Relaxed structures: Amm2 BaTiO3(010) on F-43m GaN(110)

2 cells of BaTiO3(010) on 3 of GaN(110), with [001] along [1-1-2]; the film is strained by −1.9% and −3.1% in the plane and +1.4% along its normal. The learned potential PET-MAD placed the film on the substrate, for up to three pairs of terminations. DFT then relaxed up to 6 Å on each side of the interface, with the rest of the substrate held and the rest of the film rigid, and the same atoms of each slab alone.

The strained slab of Amm2 BaTiO3(010) alone (14 Ba, 42 O and 14 Ti atoms), relaxed in r2SCAN+rVV10:
70
Lattice="3.1795 4.4965 0 -6.359 4.4965 0 0 0 33.6" pbc="T T F"
O 0.124 4.696 7.005
O -3.056 6.944 7.005
Ba 0.928 2.463 8.064
Ba -2.251 4.711 8.064
O 2.609 4.837 8.164
O -0.571 7.085 8.164
Ti 0.818 5.677 8.269
Ti -2.362 7.925 8.269
O -1.391 2.549 9.596
O -4.571 4.797 9.596
O 0.16 4.744 9.684
O -3.02 6.992 9.684
O 0.938 2.465 11.06
Ti -0.696 3.568 11.06
O -2.241 4.713 11.06
Ba 2.514 4.714 11.079
Ti -3.876 5.816 11.06
Ba -0.666 6.962 11.079
O -1.461 2.45 12.491
O -4.64 4.699 12.491
O 0.133 4.7 12.493
O -3.047 6.948 12.493
Ba 0.925 2.473 13.92
Ba -2.255 4.721 13.92
O 2.497 4.658 13.918
Ti 0.943 5.908 13.922
O -0.682 6.906 13.918
Ti -2.236 8.157 13.922
O -1.482 2.406 15.324
O -4.662 4.655 15.324
O 0.109 4.655 15.387
O -3.07 6.903 15.387
O 0.908 2.41 16.792
Ti -0.646 3.66 16.796
O -2.272 4.658 16.792
Ba 2.515 4.721 16.794
Ti -3.826 5.908 16.796
Ba -0.665 6.969 16.794
O 0.107 4.655 18.198
O -3.072 6.903 18.198
O -1.48 2.406 18.261
O -4.66 4.655 18.261
Ba 0.925 2.473 19.668
Ba -2.255 4.721 19.668
O 2.497 4.658 19.666
Ti 0.943 5.908 19.67
O -0.682 6.906 19.666
Ti -2.236 8.157 19.67
O -1.482 2.406 21.071
O -4.662 4.655 21.071
O 0.109 4.655 21.135
O -3.07 6.903 21.135
O 0.909 2.409 22.533
Ti -0.722 3.536 22.543
O -2.271 4.658 22.533
Ba 2.487 4.674 22.506
Ti -3.902 5.784 22.543
Ba -0.692 6.923 22.506
O 0.128 4.692 23.921
O -3.051 6.94 23.921
O -1.417 2.497 23.998
O -4.597 4.745 23.998
Ti 0.785 5.638 25.321
Ti -2.394 7.886 25.321
O 2.584 4.787 25.439
O -0.596 7.035 25.439
Ba 0.9 2.418 25.555
Ba -2.28 4.667 25.555
O 0.107 4.658 26.602
O -3.073 6.906 26.602
